Relaxed structures: P42/mnm MgF2(101) on R-3m LiRhO2(0001)

2 cells of MgF2(101) on 6 of LiRhO2(0001), with [10-1] along [10-10]; the film is strained by −0.8% and −4.4% in the plane and +2.0% along its normal. The learned potential PET-MAD placed the film on the substrate, for up to three pairs of terminations. DFT then relaxed up to 6 Å on each side of the interface, with the rest of the substrate held and the rest of the film rigid, and the same atoms of each slab alone.

The interface (64 F, 24 Li, 32 Mg, 48 O and 24 Rh atoms), relaxed in r2SCAN+rVV10:
192
Lattice="0 5.2556 0 -9.1029 0 0 0 0 53.76" pbc="T T F"
Li -6.068 3.55 7.278
Li -3.034 3.55 7.278
Li 0 3.55 7.278
O -7.587 2.678 8.051
O -4.553 2.678 8.051
O -1.518 2.678 8.051
O -6.07 5.221 8.121
O -3.035 5.221 8.121
O -0.001 5.221 8.121
Rh -6.07 1.746 9.141
Rh -3.036 1.746 9.141
Rh -0.002 1.746 9.141
Rh -7.587 4.392 9.212
Rh -4.553 4.392 9.212
Rh -1.519 4.392 9.212
O -7.589 0.913 10.245
O -4.554 0.913 10.245
O -1.52 0.913 10.245
O -6.07 3.472 10.277
O -3.035 3.472 10.277
O -0.001 3.472 10.277
Li -7.582 2.633 11.49
Li -4.548 2.633 11.49
Li -1.514 2.633 11.49
Li -9.098 5.253 11.507
Li -6.063 5.253 11.507
Li -3.029 5.253 11.507
O -6.069 1.752 12.725
O -3.034 1.752 12.725
O 0 1.752 12.725
O -7.586 4.38 12.725
O -4.551 4.38 12.725
O -1.517 4.38 12.725
Rh -7.586 0.876 13.81
Rh -4.551 0.876 13.81
Rh -1.517 0.876 13.81
Rh -6.069 3.504 13.81
Rh -3.034 3.504 13.81
Rh 0 3.504 13.81
O -6.069 0 14.895
O -3.034 0 14.895
O 0 0 14.895
O -7.586 2.628 14.895
O -4.551 2.628 14.895
O -1.517 2.628 14.895
Li -6.069 1.752 16.139
Li -3.034 1.752 16.139
Li 0 1.752 16.139
Li -7.586 4.38 16.139
Li -4.551 4.38 16.139
Li -1.517 4.38 16.139
O -7.586 0.876 17.383
O -4.551 0.876 17.383
O -1.517 0.876 17.383
O -6.069 3.504 17.383
O -3.034 3.504 17.383
O 0 3.504 17.383
Rh -6.069 0 18.468
Rh -3.034 0 18.468
Rh 0 0 18.468
Rh -7.586 2.628 18.468
Rh -4.551 2.628 18.468
Rh -1.517 2.628 18.468
O -6.069 1.752 19.553
O -3.034 1.752 19.553
O 0 1.752 19.553
O -7.586 4.38 19.553
O -4.551 4.38 19.553
O -1.517 4.38 19.553
Li -7.587 0.856 20.809
Li -4.55 0.893 20.782
Li -1.513 0.884 20.785
Li -9.087 3.479 20.827
Li -6.072 3.491 20.821
Li -3.041 3.502 20.801
O -4.549 2.623 22.011
O -1.482 2.629 22.039
O -3.026 5.205 22.033
O -7.599 2.649 22.083
O -9.062 5.225 22.097
O -6.095 5.209 22.079
Rh -6.061 1.727 23.119
Rh -3.028 1.718 23.075
Rh -4.548 4.366 23.136
Rh -1.506 4.374 23.144
Rh -9.092 1.727 23.155
Rh -7.576 4.379 23.21
O -4.539 0.875 24.137
O -7.549 0.904 24.228
O -1.541 0.877 24.208
O -3.025 3.459 24.165
O -6.018 3.432 24.287
O -0.035 3.447 24.288
Li -4.402 2.506 25.035
Li -1.601 2.583 24.972
Li -7.593 2.634 25.094
F -3.484 2.301 26.754
F -7.858 2.381 26.895
F -4.114 4.929 26.89
F -8.634 4.994 26.887
Mg -7.188 0.722 27.544
Mg -2.68 0.721 27.506
Mg -0.173 3.434 27.647
Mg -4.788 3.398 27.68
F -1.153 1.79 28.211
F -5.672 1.739 28.299
F -6.333 4.367 28.331
F -1.77 4.378 28.277
F -7.958 0.708 29.401
F -3.386 0.709 29.393
F -8.604 3.331 29.464
F -4.024 3.316 29.453
Mg -0.332 1.706 30.127
Mg -2.565 4.357 30.144
Mg -4.86 1.703 30.156
Mg -7.134 4.362 30.169
F -5.699 0.134 30.94
F -1.142 0.13 30.929
F -6.279 2.768 30.933
F -1.739 2.76 30.923
F -8.552 1.687 31.945
F -3.995 1.683 31.956
F -7.979 4.321 31.969
F -3.426 4.32 31.955
Mg -4.851 0.112 32.745
Mg -0.3 0.112 32.745
Mg -7.128 2.74 32.743
Mg -2.577 2.74 32.743
F -6.216 1.216 33.552
F -1.665 1.216 33.552
F -5.762 3.841 33.552
F -1.21 3.841 33.552
F -8.491 0.041 34.513
F -3.939 0.041 34.513
F -8.038 2.672 34.512
F -3.487 2.672 34.512
Mg -7.128 1.146 35.319
Mg -2.577 1.146 35.319
Mg -4.851 3.773 35.322
Mg -0.3 3.773 35.322
F -5.762 2.246 36.128
F -1.21 2.246 36.128
F -6.216 4.877 36.128
F -1.665 4.877 36.128
F -8.038 1.078 37.089
F -3.487 1.078 37.089
F -8.491 3.702 37.089
F -3.939 3.702 37.089
Mg -4.851 2.179 37.898
Mg -0.3 2.179 37.898
Mg -7.128 4.807 37.896
Mg -2.577 4.807 37.896
F -5.762 0.652 38.705
F -1.21 0.652 38.705
F -6.216 3.283 38.704
F -1.665 3.283 38.704
F -8.491 2.107 39.666
F -3.939 2.107 39.666
F -8.038 4.739 39.665
F -3.487 4.739 39.665
Mg -4.851 0.584 40.474
Mg -0.3 0.584 40.474
Mg -7.128 3.213 40.472
Mg -2.577 3.213 40.472
F -6.216 1.688 41.28
F -1.665 1.688 41.28
F -5.762 4.313 41.281
F -1.21 4.313 41.281
F -8.521 0.547 42.263
F -3.97 0.547 42.263
F -8.009 3.176 42.262
F -3.458 3.176 42.262
Mg -7.144 1.625 43.062
Mg -2.592 1.625 43.062
Mg -4.836 4.252 43.063
Mg -0.284 4.252 43.063
F -6.272 0.048 43.797
F -1.72 0.048 43.797
F -5.708 2.675 43.798
F -1.157 2.675 43.798
F -7.973 1.579 44.922
F -3.421 1.579 44.922
F -8.559 4.208 44.924
F -4.007 4.208 44.924
Mg -4.972 2.597 45.612
Mg -0.42 2.597 45.612
Mg -7.006 5.225 45.611
Mg -2.455 5.225 45.611
F -5.669 1.053 46.419
F -1.117 1.053 46.419
F -6.311 3.68 46.418
F -1.76 3.68 46.418

The strained slab of P42/mnm MgF2(101) alone (64 F and 32 Mg atoms), relaxed in r2SCAN+rVV10:
96
Lattice="0 5.2556 0 -9.1029 0 0 0 0 33.6" pbc="T T F"
F -7.91 2.28 7.002
F -3.359 2.28 7.002
F -8.587 4.907 7.002
F -4.036 4.908 7.002
Mg -7.228 0.719 7.789
Mg -2.677 0.719 7.789
Mg -4.717 3.347 7.789
Mg -0.166 3.347 7.789
F -5.666 1.725 8.473
F -1.115 1.725 8.473
F -6.279 4.353 8.473
F -1.728 4.353 8.473
F -7.944 0.655 9.613
F -3.393 0.655 9.613
F -8.553 3.283 9.613
F -4.001 3.283 9.613
Mg -4.852 1.684 10.336
Mg -0.301 1.684 10.336
Mg -7.093 4.313 10.336
Mg -2.541 4.313 10.336
F -5.684 0.108 11.125
F -1.133 0.107 11.125
F -6.261 2.735 11.124
F -1.709 2.735 11.124
F -8.531 1.661 12.14
F -3.979 1.661 12.141
F -7.966 4.289 12.14
F -3.414 4.289 12.14
Mg -4.834 0.088 12.932
Mg -0.283 0.088 12.932
Mg -7.111 2.717 12.93
Mg -2.559 2.717 12.93
F -6.199 1.193 13.739
F -1.648 1.193 13.739
F -5.745 3.817 13.739
F -1.193 3.817 13.739
F -8.473 0.017 14.7
F -3.922 0.017 14.7
F -8.021 2.649 14.699
F -3.47 2.649 14.699
Mg -7.111 1.123 15.507
Mg -2.559 1.123 15.507
Mg -4.834 3.75 15.509
Mg -0.283 3.75 15.509
F -5.745 2.223 16.315
F -1.193 2.223 16.315
F -6.199 4.854 16.315
F -1.648 4.854 16.315
F -8.021 1.055 17.276
F -3.47 1.055 17.276
F -8.473 3.678 17.276
F -3.922 3.678 17.276
Mg -4.834 2.155 18.085
Mg -0.283 2.155 18.085
Mg -7.111 4.784 18.083
Mg -2.559 4.784 18.083
F -5.745 0.628 18.892
F -1.193 0.628 18.892
F -6.199 3.26 18.891
F -1.648 3.26 18.891
F -8.473 2.084 19.853
F -3.922 2.084 19.853
F -8.021 4.716 19.852
F -3.47 4.716 19.852
Mg -4.834 0.561 20.661
Mg -0.283 0.561 20.661
Mg -7.111 3.189 20.659
Mg -2.559 3.189 20.659
F -6.199 1.665 21.468
F -1.648 1.665 21.468
F -5.745 4.29 21.468
F -1.193 4.29 21.468
F -7.992 3.153 22.449
F -3.44 3.153 22.449
F -8.504 0.524 22.45
F -3.952 0.524 22.45
Mg -7.126 1.602 23.249
Mg -2.575 1.602 23.249
Mg -4.818 4.229 23.25
Mg -0.267 4.229 23.25
F -6.254 0.025 23.984
F -1.703 0.025 23.984
F -5.691 2.651 23.985
F -1.14 2.651 23.985
F -7.956 1.556 25.11
F -3.404 1.556 25.11
F -8.541 4.185 25.111
F -3.99 4.185 25.111
Mg -4.955 2.574 25.799
Mg -0.403 2.574 25.799
Mg -6.989 5.202 25.798
Mg -2.438 5.202 25.798
F -5.651 1.03 26.607
F -1.1 1.03 26.607
F -6.294 3.657 26.605
F -1.743 3.657 26.605
